Relaxed structures from a DFT study of an O vacancy holding one H in amorphous Ga-Zn oxide (Ga:Zn = 5:1)

They can include metastable forms and reference structures, such as a clean host or a free molecule. Learned potentials proposed many of the starting structures, and made any amorphous part.

A periodic cell (Ga60HO101Zn12, charge +1), relaxed in r2SCAN:
174
Lattice="12.8622 0 0 0 12.8622 0 0 0 12.8622" pbc="T T T"
Ga 4.361 1.631 0.108
O 12.3 6.532 0.096
O 10.495 0.966 0.226
Ga 9.251 4.3 0.194
O 9.602 8.272 0.159
O 2.587 2.131 0.265
O 7.536 0.853 0.384
O 2.165 5.729 0.365
O 6.722 8.373 0.425
Ga 2.48 9.938 0.441
O 7.952 5.58 0.632
O 5.045 6.08 0.709
O 1.078 8.738 0.797
O 3.824 8.755 0.95
Ga 8.19 7.324 0.962
Ga 9.9 9.951 1
O 5.665 11.156 1.002
O 0.391 0.294 1.157
O 2.758 11.596 1.177
O 0.489 3.89 1.456
O 8.863 2.995 1.63
O 10.57 4.875 1.597
Ga 3.546 5.573 1.565
Ga 11.497 0.589 1.705
Ga 12.31 5.432 1.653
Ga 6.639 9.785 1.677
O 4.734 1.107 1.891
O 8.349 10.466 1.867
Ga 7.59 1.689 1.994
Zn 12.715 8.387 2.25
O 3.542 3.827 2.312
O 10.982 9.267 2.333
Zn 4.505 12.055 2.296
O 10.807 11.925 2.356
Ga 1.655 12.468 2.431
Ga 1.766 3.171 2.531
O 8.39 7.734 2.744
Ga 10.258 3.453 2.753
O 6.54 2.997 2.851
Zn 3.967 8.385 2.879
O 11.134 1.834 3.038
Ga 4.751 2.567 2.974
O 12.846 6.576 2.981
O 3.38 6.521 3.144
O 5.821 8.939 3.103
O 0.663 11.045 3.082
O 1.789 1.478 3.201
Zn 9.029 11.793 3.16
O 7.848 0.434 3.33
H 11.727 3.988 3.568
O 6.423 5.922 3.586
Ga 11.715 10.808 3.599
Ga 7.376 4.356 3.788
Ga 9.572 8.723 3.849
O 2.953 12.199 3.9
Ga 6.87 7.72 3.997
O 5.503 11.702 4.028
O 1.502 4.17 4.166
O 9.2 4.378 4.158
O 12.756 9.04 4.246
O 3.202 9.539 4.211
Ga 1.47 9.999 4.428
O 10.015 10.481 4.38
Ga 2.327 5.812 4.471
O 10.53 7.344 4.627
Ga 2.85 0.973 4.688
O 4.322 2.1 4.746
Ga 12.67 3.981 4.837
Ga 6.85 12.65 4.766
Zn 11.295 1.241 4.897
Ga 12.44 7.272 4.897
O 12.044 12.279 5.017
Ga 5.293 5.625 5.132
O 8.071 8.623 5.077
Ga 4.345 10.735 5.087
Ga 10.13 5.649 5.165
O 6.285 4.093 5.312
O 1.403 7.053 5.373
O 11.96 5.465 5.563
O 5.663 7.296 5.631
O 9.669 0.701 5.709
O 3.604 5.205 5.705
O 7.872 11.505 5.789
O 12.45 2.564 5.964
Zn 9.952 11.658 6.027
O 6.581 1.049 6.119
O 1.773 0.916 6.177
Ga 5.602 2.625 6.153
Ga 7.278 9.828 6.214
O 1.246 10.646 6.173
Ga 0.545 12.36 6.217
O 5.457 9.738 6.265
O 3.71 11.578 6.646
Ga 8.361 1.284 6.812
O 12.367 7.741 6.936
O 8.034 3.046 7.018
O 9.825 5.631 6.989
O 2.978 8.616 6.97
Ga 4.755 8.064 7.069
Ga 0.982 2.3 7.159
Ga 1.387 7.645 7.197
O 10.668 10.307 7.196
O 4.785 3.334 7.639
Ga 3.431 4.962 7.572
Ga 2.494 10.304 7.59
O 2.105 3.626 7.84
Ga 11.207 6.663 7.838
Ga 9.056 4.205 7.868
O 7.776 9.197 7.88
Zn 12.355 10.377 8.025
O 0.029 12.279 7.953
O 4.703 6.249 8.105
Ga 4.828 11.767 8.128
O 1.958 6.222 8.215
Ga 9.529 9.463 8.294
O 8.861 0.445 8.38
O 1.04 9.31 8.613
O 6.47 11.28 8.718
O 4.443 0.545 8.774
O 9.986 7.737 8.787
O 0.668 1.809 8.911
O 5.025 8.659 8.857
O 10.158 3.286 9.036
O 8.099 5.281 9.065
O 3.421 10.861 9.134
Ga 4.832 2.28 9.166
O 12.036 5.7 9.174
Ga 6.601 9.523 9.431
Ga 9.793 1.546 9.497
Zn 8.015 12.062 9.62
Ga 0.092 0.098 9.686
Ga 1.834 3.025 9.674
Ga 0.933 5.996 9.715
Ga 5.329 6.875 9.799
Ga 8.676 6.906 9.832
O 9.406 10.506 9.808
O 6.499 2.506 9.925
O 7.12 7.799 10.14
Ga 7.037 4.267 10.15
O 12.46 11.038 10.191
O 11.316 0.848 10.319
O 3.408 2.406 10.325
Zn 10.863 4.665 10.327
Zn 3.343 0.186 10.366
Ga 3.877 9.487 10.402
Ga 0.677 9.363 10.505
O 1.381 4.501 10.647
O 5.735 5.347 10.768
O 1.117 7.465 10.832
Ga 10.842 10.519 10.936
O 1.521 0.018 10.952
O 8.763 1.216 11.005
O 5.488 10.159 11.023
O 9.85 6.251 11.124
O 4.251 7.72 11.122
O 11.74 8.892 11.249
O 2.293 9.857 11.421
O 7.617 11.777 11.512
Ga 7.179 2.048 11.75
O 7.951 3.768 11.716
O 4.705 0.189 11.824
Ga 11.339 2.014 11.835
O 0.254 2.331 11.883
O 10.671 3.7 11.952
Ga 10.936 7.427 12.039
Ga 5.892 11.626 12.1
Ga 8.987 12.764 12.388
Ga 1.284 0.959 12.522
Zn 1.388 3.903 12.526
O 10.175 11.199 12.515
O 5.698 2.848 12.687
Zn 6.214 4.785 12.741
Ga 1.206 7.175 12.656
Ga 5.024 7.771 12.798

A periodic cell (Ga60HO101Zn12, charge +1), relaxed in HSE06:
174
Lattice="12.8622 0 0 0 12.8622 0 0 0 12.8622" pbc="T T T"
Ga 4.363 1.628 0.107
O 12.29 6.538 0.098
O 10.498 0.958 0.227
O 2.592 2.127 0.231
Ga 9.245 4.293 0.209
O 9.608 8.275 0.165
O 2.175 5.737 0.343
O 7.544 0.866 0.389
O 6.721 8.366 0.429
Ga 2.479 9.928 0.439
O 7.964 5.589 0.624
O 5.04 6.077 0.711
O 1.083 8.729 0.794
Ga 8.195 7.327 0.962
O 3.829 8.757 0.95
Ga 9.894 9.952 1.002
O 5.673 11.15 0.999
O 0.389 0.292 1.162
O 2.751 11.579 1.184
O 0.511 3.918 1.46
O 8.852 2.998 1.646
O 10.575 4.853 1.602
Ga 3.537 5.575 1.557
Ga 11.495 0.588 1.708
Ga 12.303 5.434 1.653
Ga 6.638 9.777 1.676
O 4.723 1.111 1.887
O 8.345 10.456 1.87
Ga 7.591 1.685 2.003
Zn 12.714 8.396 2.248
O 3.538 3.83 2.306
O 10.979 9.278 2.333
Zn 4.503 12.054 2.291
O 10.807 11.93 2.364
Ga 1.649 12.457 2.426
Ga 1.762 3.191 2.547
O 8.393 7.737 2.741
Ga 10.254 3.446 2.761
O 6.537 2.989 2.864
Zn 3.965 8.388 2.884
O 11.122 1.83 3.041
Ga 4.746 2.57 2.962
O 12.823 6.584 2.972
O 3.357 6.527 3.125
O 5.828 8.924 3.101
O 0.655 11.039 3.08
O 1.784 1.493 3.187
Zn 9.027 11.783 3.158
O 7.836 0.421 3.329
H 11.765 3.966 3.544
O 6.445 5.911 3.632
Ga 11.714 10.81 3.599
Ga 7.381 4.335 3.812
Ga 9.577 8.719 3.849
O 2.927 12.209 3.892
Ga 6.88 7.713 3.994
O 5.477 11.718 4.046
O 1.513 4.177 4.179
O 9.207 4.38 4.159
O 12.768 9.035 4.244
O 3.198 9.552 4.212
Ga 1.467 10.01 4.43
O 10.022 10.473 4.379
Ga 2.353 5.81 4.474
O 10.53 7.343 4.627
Ga 2.829 0.981 4.669
O 4.309 2.096 4.729
Ga 12.678 3.981 4.835
Ga 6.844 12.645 4.768
Zn 11.295 1.232 4.904
Ga 12.444 7.265 4.881
O 12.062 12.28 5.017
O 8.071 8.619 5.071
Ga 4.343 10.729 5.101
Ga 5.337 5.617 5.189
Ga 10.133 5.651 5.166
O 6.292 4.067 5.328
O 1.402 7.029 5.37
O 11.956 5.46 5.539
O 9.67 0.68 5.711
O 3.628 5.213 5.708
O 5.689 7.288 5.666
O 7.86 11.487 5.771
O 12.458 2.569 5.962
Zn 9.943 11.64 6.025
O 6.593 1.058 6.108
Ga 5.569 2.6 6.131
O 1.77 0.923 6.167
Ga 7.273 9.815 6.209
O 1.254 10.651 6.175
Ga 0.555 12.359 6.221
O 5.455 9.724 6.257
O 3.71 11.557 6.661
Ga 8.372 1.293 6.802
O 12.375 7.722 6.928
O 8.105 3.058 6.974
O 9.845 5.635 6.99
O 2.971 8.6 6.972
Ga 4.75 8.061 7.073
Ga 0.982 2.299 7.155
Ga 1.384 7.625 7.183
O 10.667 10.317 7.219
O 4.781 3.309 7.624
Ga 3.425 4.965 7.569
Ga 2.488 10.284 7.595
O 2.108 3.628 7.825
Ga 11.21 6.672 7.843
Ga 9.079 4.211 7.868
O 7.78 9.208 7.876
O 0.042 12.299 7.956
O 4.695 6.236 8.116
Zn 12.353 10.41 8.051
Ga 4.811 11.754 8.149
O 1.951 6.216 8.216
Ga 9.526 9.468 8.302
O 8.844 0.473 8.387
O 1.031 9.314 8.617
O 6.459 11.265 8.711
O 4.452 0.533 8.792
O 9.981 7.742 8.776
O 0.677 1.823 8.907
O 5.023 8.645 8.855
O 10.16 3.292 9.046
O 8.11 5.272 9.066
O 3.417 10.833 9.133
Ga 4.846 2.272 9.154
O 12.035 5.714 9.181
Ga 6.592 9.514 9.419
Ga 9.788 1.556 9.501
Zn 8.005 12.059 9.603
Ga 0.089 0.117 9.687
Ga 1.848 3.038 9.652
Ga 0.931 5.996 9.716
Ga 5.33 6.873 9.801
Ga 8.676 6.906 9.818
O 9.409 10.51 9.813
O 6.501 2.515 9.926
O 7.122 7.796 10.119
Ga 7.045 4.269 10.154
O 12.451 11.046 10.191
O 11.318 0.87 10.314
O 3.416 2.414 10.297
Zn 10.853 4.674 10.334
Zn 3.338 0.225 10.386
Ga 3.88 9.484 10.41
Ga 0.676 9.365 10.503
O 1.381 4.495 10.635
O 5.75 5.352 10.765
O 1.105 7.463 10.833
Ga 10.841 10.526 10.943
O 1.508 0.039 10.953
O 8.773 1.238 11.017
O 5.491 10.161 11.015
O 9.855 6.276 11.109
O 4.266 7.725 11.125
O 11.741 8.904 11.254
O 2.292 9.847 11.422
O 7.605 11.814 11.5
O 7.94 3.775 11.726
O 4.7 0.182 11.836
Ga 11.323 2.019 11.841
Ga 7.181 2.056 11.755
O 0.231 2.337 11.916
O 10.649 3.701 11.955
Ga 10.935 7.438 12.036
Ga 5.89 11.622 12.097
Ga 8.982 12.774 12.384
Ga 1.268 0.969 12.527
Zn 1.403 3.898 12.521
O 10.156 11.198 12.515
O 5.695 2.842 12.682
Zn 6.214 4.787 12.735
Ga 1.195 7.171 12.653
Ga 5.023 7.765 12.806

A periodic cell (Ga60O102Zn12), relaxed in r2SCAN:
174
Lattice="12.8622 0 0 0 12.8622 0 0 0 12.8622" pbc="T T T"
O 10.545 0.923 0.2
Ga 4.383 1.569 0.228
Ga 9.299 4.176 0.208
O 12.282 6.535 0.162
O 9.571 8.175 0.197
O 7.532 0.849 0.346
O 2.622 2.1 0.268
O 2.164 5.707 0.35
O 6.708 8.285 0.503
Ga 2.514 9.923 0.46
O 4.998 5.973 0.697
O 1.105 8.722 0.813
O 7.911 5.446 1.005
O 3.863 8.736 0.976
Ga 9.848 9.89 0.994
O 5.682 11.155 1.004
Ga 8.183 7.276 1.053
O 0.393 0.276 1.178
O 2.769 11.586 1.198
O 10.573 4.815 1.534
O 8.941 2.88 1.599
O 0.511 3.925 1.561
Ga 3.49 5.509 1.607
Ga 11.508 0.653 1.738
Ga 12.282 5.426 1.746
Ga 6.599 9.764 1.707
O 8.323 10.418 1.895
O 4.795 1.174 2.023
Ga 7.516 1.715 1.953
Zn 12.709 8.417 2.251
O 10.967 9.276 2.321
Zn 4.509 12.096 2.313
O 6.45 3.204 2.357
O 10.783 12.01 2.419
Ga 1.636 12.449 2.449
O 3.468 3.821 2.461
Ga 1.681 3.195 2.749
Ga 7.362 4.785 2.748
O 8.412 7.664 2.832
Ga 10.209 3.491 2.851
Zn 3.969 8.355 2.903
O 12.835 6.618 3.031
O 11.248 1.931 3.054
O 3.311 6.526 3.131
O 0.638 11.022 3.08
Zn 8.986 11.808 3.146
Ga 4.84 2.708 3.182
O 5.812 8.962 3.166
O 7.773 0.469 3.307
O 1.71 1.461 3.293
O 6.22 6.065 3.406
Ga 11.692 10.838 3.602
O 8.791 4.54 3.858
Ga 9.602 8.699 3.908
O 2.909 12.139 3.891
O 5.479 11.663 4.031
Ga 6.841 7.736 4.085
O 11.23 4.366 4.167
O 3.189 9.512 4.223
O 1.374 4.252 4.314
O 12.685 9.088 4.272
Ga 1.454 9.978 4.439
O 9.998 10.484 4.368
Ga 2.277 5.873 4.506
Ga 2.825 0.889 4.715
O 10.567 7.283 4.678
Ga 6.796 12.655 4.75
O 4.306 1.923 4.815
O 5.887 3.847 4.782
Zn 11.36 1.307 4.907
Ga 9.964 5.551 4.88
Ga 12.47 7.31 4.921
Ga 5.275 5.532 4.971
O 8.101 8.626 5.111
Ga 4.371 10.655 5.101
O 12.035 12.291 5.069
Ga 12.648 4.154 5.276
O 1.486 7.287 5.298
O 9.692 0.777 5.703
O 3.579 5.319 5.724
O 5.783 7.12 5.684
O 7.881 11.528 5.743
Zn 9.974 11.719 6
O 6.552 0.998 6.141
O 12.485 2.548 6.113
Ga 5.683 2.655 6.133
O 12.396 5.731 6.115
O 1.778 0.815 6.238
O 5.511 9.618 6.197
Ga 7.324 9.859 6.234
O 1.249 10.589 6.212
Ga 0.506 12.31 6.312
O 9.871 5.459 6.739
O 3.767 11.517 6.667
Ga 8.325 1.292 6.773
O 7.838 3.061 6.911
O 3.061 8.604 7.021
Ga 4.822 7.978 7.069
O 12.458 8.002 7.055
O 10.659 10.333 7.134
Ga 1.062 2.223 7.219
Ga 1.468 7.633 7.174
O 4.845 3.387 7.611
Ga 3.46 4.954 7.564
Ga 11.358 6.516 7.58
Zn 12.457 10.015 7.65
Ga 8.984 4.189 7.701
Ga 2.554 10.287 7.654
O 2.144 3.6 7.863
O 7.836 9.205 7.882
O 0.027 12.086 8.037
O 4.721 6.241 8.138
O 1.969 6.205 8.214
Ga 9.619 9.399 8.249
Ga 4.861 11.8 8.158
O 8.84 0.468 8.352
O 10.043 7.618 8.562
O 1.156 9.366 8.7
O 6.512 11.259 8.663
O 4.514 0.58 8.808
O 10.07 3.277 8.908
O 5.086 8.646 8.856
O 0.764 1.718 8.961
O 8.134 5.279 8.973
Ga 4.891 2.337 9.143
O 12.039 5.671 9.107
O 3.503 10.878 9.175
Ga 6.659 9.509 9.417
Ga 9.81 1.546 9.459
Zn 8.077 12.003 9.557
Ga 1.862 3.02 9.704
Ga 0.915 5.983 9.707
Ga 8.759 6.906 9.701
Ga 0.131 12.846 9.725
Ga 5.384 6.887 9.798
O 9.472 10.449 9.776
O 6.59 2.545 9.864
Ga 7.125 4.298 10.126
O 7.202 7.777 10.105
Zn 10.83 4.647 10.216
O 11.345 0.855 10.265
O 3.476 2.462 10.307
Zn 3.401 0.277 10.414
Ga 3.941 9.492 10.424
Ga 0.703 9.401 10.538
O 12.541 11.073 10.482
O 1.346 4.484 10.666
O 5.785 5.34 10.737
O 1.094 7.452 10.844
O 1.588 0.034 10.981
O 8.82 1.282 11.012
O 5.576 10.141 11.02
Ga 10.868 10.495 10.962
O 9.836 6.236 11.08
O 4.313 7.71 11.134
O 11.705 8.838 11.237
O 7.648 11.824 11.45
O 2.36 9.82 11.45
Ga 7.192 2.04 11.698
Ga 11.36 1.981 11.797
O 10.629 3.65 11.829
O 7.893 3.846 11.801
O 4.71 0.145 11.895
O 0.259 2.323 11.961
Ga 10.927 7.376 12.04
Ga 5.94 11.622 12.098
Ga 9.01 12.781 12.376
O 5.634 2.757 12.508
O 10.116 11.146 12.529
Ga 1.309 0.939 12.556
Zn 1.383 3.877 12.593
Zn 6.015 4.643 12.64
Ga 1.181 7.152 12.665
Ga 5.011 7.693 12.835

A periodic cell (Ga60HO101Zn12, charge +1), relaxed in r2SCAN:
174
Lattice="12.8622 0 0 0 12.8622 0 0 0 12.8622" pbc="T T T"
Ga 4.369 1.605 0.025
Ga 4.985 7.727 0.027
O 12.267 6.535 0.097
O 9.564 8.222 0.136
O 10.467 0.939 0.189
O 2.609 2.107 0.195
O 7.615 1.188 0.423
O 2.145 5.77 0.402
O 7.868 5.606 0.481
O 6.676 8.356 0.512
Ga 2.546 9.934 0.496
O 4.984 6.026 0.747
O 1.039 8.858 0.707
O 0.412 0.039 0.865
Ga 8.132 7.288 1.002
Ga 9.812 9.809 1.047
O 5.678 11.106 1.036
Ga 11.504 12.501 0.987
O 3.797 8.685 1.076
O 10.379 4.846 1.247
O 2.821 11.553 1.319
O 0.37 3.962 1.425
Ga 3.484 5.528 1.617
Ga 12.149 5.5 1.732
O 4.64 1.04 1.817
Ga 6.646 9.756 1.767
O 8.339 10.527 1.86
Ga 7.402 1.756 2.146
O 3.304 3.789 2.327
Zn 12.801 8.745 2.274
Zn 4.523 12.016 2.289
O 10.946 9.376 2.411
Ga 1.543 12.438 2.373
O 6.188 3.086 2.644
Ga 1.521 3.164 2.563
O 10.845 12.31 2.636
O 8.599 3.044 2.692
O 8.409 7.823 2.741
O 0.081 6.852 2.816
O 0.494 10.973 2.848
Ga 4.504 2.497 2.908
Ga 10.178 3.945 2.898
Zn 3.968 8.307 3.01
O 1.715 1.416 3.101
H 11.487 5.048 3.234
O 5.833 8.952 3.225
Zn 9.002 11.905 3.163
O 7.559 0.297 3.266
O 3.456 6.388 3.275
O 6.444 5.901 3.485
O 11.401 2.782 3.741
Ga 7.392 4.255 3.655
Ga 11.674 10.944 3.742
Ga 9.586 8.801 3.897
Ga 6.893 7.646 4.033
O 5.236 11.77 4.123
O 2.442 12.07 4.099
O 1.286 4.107 4.192
O 9.107 4.92 4.228
O 3.161 9.514 4.266
O 12.82 9.195 4.37
Ga 1.504 10.295 4.435
O 9.932 10.587 4.407
Ga 2.264 5.654 4.512
Ga 12.538 7.308 4.644
Ga 2.629 0.91 4.716
O 4.149 1.975 4.693
O 10.658 7.577 4.738
Zn 11.201 1.222 4.826
Ga 6.71 12.601 4.811
Ga 12.425 3.849 4.883
Ga 5.209 5.566 4.915
O 6.184 4.005 5.142
O 8.107 8.521 5.141
O 12.115 12.339 5.068
Ga 4.384 10.545 5.193
Ga 10.148 5.918 5.289
O 11.973 5.52 5.431
O 1.394 6.985 5.353
O 9.546 0.605 5.537
O 5.595 7.197 5.579
O 3.578 5.102 5.707
O 7.725 11.444 5.819
Ga 5.449 2.591 6.012
O 6.563 1.105 6.084
Zn 9.803 11.647 6.126
O 12.351 2.608 6.225
O 1.716 0.954 6.301
Ga 7.338 9.727 6.284
O 1.213 10.669 6.308
O 5.518 9.614 6.353
Ga 0.492 12.408 6.402
Ga 8.376 1.376 6.706
O 3.763 11.477 6.7
O 8.252 3.165 6.779
O 3.008 8.602 7.025
O 9.979 5.788 7.127
Ga 1.478 7.555 7.129
Ga 4.772 7.946 7.103
O 12.496 7.912 7.142
O 10.62 10.28 7.196
Ga 0.937 2.377 7.266
O 4.79 3.329 7.566
Ga 3.491 4.909 7.58
Zn 12.468 10.034 7.611
Ga 2.532 10.295 7.704
Ga 9.168 4.263 7.802
O 2.146 3.619 7.938
Ga 11.305 6.824 7.978
O 7.867 9.214 7.983
O 4.742 6.23 8.132
Ga 4.94 11.736 8.13
O 12.724 12.152 8.066
O 2.04 6.212 8.238
O 8.893 0.497 8.269
Ga 9.596 9.55 8.469
O 4.53 0.539 8.686
O 1.129 9.479 8.763
O 6.562 11.301 8.837
O 10.238 3.267 8.927
O 5.078 8.639 8.896
O 0.658 1.808 9.001
O 8.132 5.303 8.988
O 10.058 7.818 8.987
Ga 4.842 2.278 9.088
O 12.17 5.807 9.237
O 3.56 10.889 9.207
Ga 9.833 1.55 9.431
Ga 6.653 9.508 9.486
Ga 0.108 0.042 9.719
Zn 8.075 12.173 9.703
O 6.517 2.555 9.799
Ga 1.876 2.991 9.752
Ga 1.085 6.068 9.79
Ga 5.343 6.899 9.839
Ga 8.701 6.871 9.848
O 9.525 10.665 9.937
Ga 7.009 4.314 10.026
Zn 11.175 4.516 10.143
O 7.168 7.776 10.199
Zn 3.476 0.09 10.29
O 11.288 0.818 10.339
O 3.485 2.38 10.312
Ga 3.964 9.503 10.467
Ga 0.766 9.483 10.601
O 12.621 11.169 10.623
O 1.398 4.505 10.684
O 5.718 5.34 10.738
O 1.663 0.056 10.842
O 8.616 1.156 10.851
O 1.197 7.536 10.905
O 5.609 10.124 11.077
Ga 10.966 10.573 11.052
O 9.845 6.151 11.199
O 4.288 7.734 11.182
O 11.738 8.875 11.2
O 2.432 9.935 11.488
O 7.986 3.818 11.561
Ga 7.134 2.158 11.658
O 10.687 3.638 11.707
O 7.764 11.715 11.733
O 4.831 0.153 11.78
Ga 11.388 1.998 11.83
O 0.285 2.317 11.889
Ga 10.958 7.433 12.015
Ga 5.973 11.581 12.155
Ga 8.885 0.123 12.428
Ga 1.372 0.94 12.402
O 5.629 2.88 12.527
Ga 9.345 4.716 12.539
Zn 1.333 3.952 12.57
Zn 6.143 4.782 12.707
Ga 1.16 7.206 12.733
O 10.532 11.165 12.809

A periodic cell (Ga60HO101Zn12, charge +1), relaxed in HSE06:
174
Lattice="12.8622 0 0 0 12.8622 0 0 0 12.8622" pbc="T T T"
Ga 4.367 1.608 0.031
Ga 4.987 7.732 0.027
O 12.26 6.535 0.092
O 9.575 8.216 0.141
O 10.467 0.9 0.172
O 2.607 2.105 0.168
O 7.613 1.231 0.433
O 2.149 5.768 0.365
O 7.879 5.612 0.494
O 6.682 8.352 0.507
Ga 2.542 9.931 0.494
O 4.975 6.033 0.744
O 1.052 8.84 0.716
O 0.412 0.025 0.866
Ga 8.14 7.294 0.999
O 5.702 11.114 1.036
Ga 11.508 12.47 0.973
O 3.815 8.71 1.065
Ga 9.826 9.798 1.053
O 10.386 4.816 1.24
O 2.817 11.54 1.331
O 0.388 3.979 1.434
Ga 3.469 5.535 1.6
Ga 12.143 5.494 1.724
O 4.623 1.049 1.818
Ga 6.648 9.748 1.759
O 8.346 10.502 1.856
Ga 7.415 1.756 2.168
O 3.307 3.796 2.32
Zn 12.8 8.74 2.277
Zn 4.53 12.019 2.278
O 10.944 9.362 2.423
Ga 1.542 12.433 2.375
Ga 1.527 3.176 2.571
O 10.844 12.284 2.616
O 8.602 3.042 2.717
O 6.196 3.067 2.684
O 8.414 7.811 2.742
O 0.056 6.846 2.808
Ga 4.501 2.505 2.905
Ga 10.182 3.941 2.904
O 0.496 10.974 2.86
Zn 3.96 8.318 3.002
O 1.718 1.423 3.091
Zn 9.007 11.883 3.149
H 11.475 5.057 3.239
O 3.379 6.428 3.217
O 5.84 8.93 3.208
O 7.573 0.287 3.27
O 6.444 5.884 3.541
O 11.405 2.788 3.75
Ga 7.403 4.243 3.678
Ga 11.677 10.953 3.742
Ga 9.597 8.794 3.896
Ga 6.903 7.641 4.025
O 5.235 11.776 4.128
O 2.433 12.082 4.1
O 1.303 4.112 4.198
O 9.114 4.917 4.236
O 3.167 9.532 4.265
O 12.838 9.181 4.362
Ga 1.505 10.293 4.435
O 9.946 10.579 4.407
Ga 2.289 5.662 4.498
Ga 12.541 7.297 4.631
Ga 2.621 0.921 4.703
O 4.143 1.981 4.687
O 10.663 7.576 4.748
Ga 6.717 12.592 4.808
Zn 11.207 1.246 4.876
Ga 12.438 3.856 4.875
Ga 5.289 5.547 5.023
O 8.108 8.527 5.128
O 12.121 12.345 5.065
O 6.226 3.977 5.184
Ga 4.38 10.56 5.2
Ga 10.159 5.917 5.286
O 11.976 5.518 5.418
O 1.389 6.962 5.356
O 9.556 0.607 5.571
O 5.642 7.196 5.629
O 3.607 5.122 5.698
O 7.729 11.431 5.806
Ga 5.442 2.565 6.009
O 6.565 1.091 6.081
Zn 9.803 11.636 6.118
O 12.36 2.618 6.219
O 1.71 0.96 6.286
O 5.514 9.613 6.339
Ga 7.332 9.719 6.275
O 1.22 10.669 6.303
Ga 0.504 12.404 6.391
Ga 8.37 1.368 6.719
O 3.763 11.466 6.717
O 8.26 3.15 6.8
O 3.002 8.59 7.024
O 9.994 5.779 7.123
Ga 1.474 7.541 7.121
Ga 4.769 7.954 7.108
O 12.502 7.906 7.159
O 10.621 10.293 7.223
Ga 0.936 2.371 7.262
O 4.774 3.314 7.551
Ga 3.479 4.912 7.572
Zn 12.473 10.04 7.609
Ga 2.531 10.281 7.704
Ga 9.173 4.264 7.798
O 2.142 3.621 7.92
Ga 11.304 6.824 7.983
O 7.866 9.223 7.974
O 4.725 6.227 8.136
O 12.743 12.164 8.056
O 2.03 6.204 8.236
Ga 4.925 11.73 8.153
O 8.875 0.506 8.293
Ga 9.59 9.547 8.473
O 4.537 0.534 8.704
O 1.131 9.482 8.76
O 6.554 11.29 8.832
O 10.241 3.267 8.916
O 5.077 8.636 8.891
O 0.66 1.815 8.995
O 8.136 5.302 8.983
O 10.046 7.813 8.974
Ga 4.842 2.278 9.078
O 12.162 5.815 9.249
O 3.554 10.872 9.208
Ga 9.822 1.563 9.437
Ga 6.647 9.502 9.473
Ga 0.099 0.045 9.711
Ga 1.877 3.002 9.73
Zn 8.073 12.162 9.697
O 6.501 2.578 9.804
Ga 1.077 6.066 9.789
Ga 5.335 6.906 9.834
Ga 8.697 6.87 9.841
Ga 7.002 4.329 10.018
O 9.52 10.646 9.951
Zn 11.172 4.503 10.136
O 7.166 7.776 10.178
Zn 3.462 0.129 10.305
O 11.284 0.835 10.33
O 3.477 2.383 10.286
Ga 3.964 9.512 10.478
Ga 0.766 9.482 10.59
O 12.612 11.161 10.601
O 1.38 4.495 10.669
O 5.718 5.355 10.73
O 1.641 0.071 10.843
O 8.609 1.207 10.86
O 1.194 7.533 10.899
O 5.612 10.134 11.07
Ga 10.969 10.556 11.052
O 9.836 6.159 11.199
O 4.3 7.75 11.181
O 11.741 8.862 11.184
O 2.423 9.93 11.49
O 7.961 3.851 11.565
Ga 7.121 2.192 11.662
O 10.652 3.624 11.692
O 7.759 11.759 11.727
O 4.821 0.152 11.794
Ga 11.37 1.995 11.833
O 0.257 2.317 11.925
Ga 10.958 7.431 12.007
Ga 5.971 11.586 12.152
Ga 8.858 0.174 12.42
Ga 1.353 0.945 12.406
O 5.615 2.889 12.53
Ga 9.342 4.723 12.538
Zn 1.344 3.943 12.565
Zn 6.144 4.801 12.698
Ga 1.151 7.2 12.724
O 10.581 11.115 12.816
